Relaxed crystal structures

Ti2NbRe (F-43m), relaxed in r2SCAN:
{"group": "F-43m", "cell": {"a": 6.407}, "sites": [["Re", "4a", 0, 0, 0], ["Ti", "4b", 0.5, 0.5, 0.5], ["Ti", "4c", 0.25, 0.25, 0.25], ["Nb", "4d", 0.75, 0.75, 0.75]]}

Nb2ReAl (Fm-3m), relaxed in PBEsol:
{"group": "Fm-3m", "cell": {"a": 6.366}, "sites": [["Nb", "8c", 0.25, 0.25, 0.25], ["Al", "4b", 0.5, 0.5, 0.5], ["Re", "4a", 0, 0, 0]]}

Nb2MoSn (P42/mmc), relaxed in r2SCAN:
{"group": "P4_2/mmc", "cell": {"a": 5.218, "c": 5.24}, "sites": [["Nb", "4k", 0.2496, 0.5, 0.5], ["Mo", "2e", 0, 0, 0.25], ["Sn", "2c", 0, 0.5, 0]]}

NbW2Al (P42/mmc), relaxed in PBEsol:
{"group": "P4_2/mmc", "cell": {"a": 5.035, "c": 4.959}, "sites": [["W", "4k", 0.25, 0.5, 0.5], ["Nb", "2e", 0, 0, 0.25], ["Al", "2c", 0, 0.5, 0]]}

NbMo2Al (P42/mmc), relaxed in PBEsol:
{"group": "P4_2/mmc", "cell": {"a": 4.995, "c": 4.989}, "sites": [["Mo", "4k", 0.2501, 0.5, 0.5], ["Nb", "2e", 0, 0, 0.25], ["Al", "2c", 0, 0.5, 0]]}

NbCr2Al (P42/mmc), relaxed in PBEsol:
{"group": "P4_2/mmc", "cell": {"a": 4.74, "c": 4.858}, "sites": [["Cr", "4k", 0.2491, 0.5, 0.5], ["Nb", "2e", 0, 0, 0.25], ["Al", "2c", 0, 0.5, 0]]}

NbMo2Ga (P42/mmc), relaxed in r2SCAN:
{"group": "P4_2/mmc", "cell": {"a": 5.011, "c": 5.012}, "sites": [["Mo", "4k", 0.2491, 0.5, 0.5], ["Nb", "2e", 0, 0, 0.25], ["Ga", "2c", 0, 0.5, 0]]}
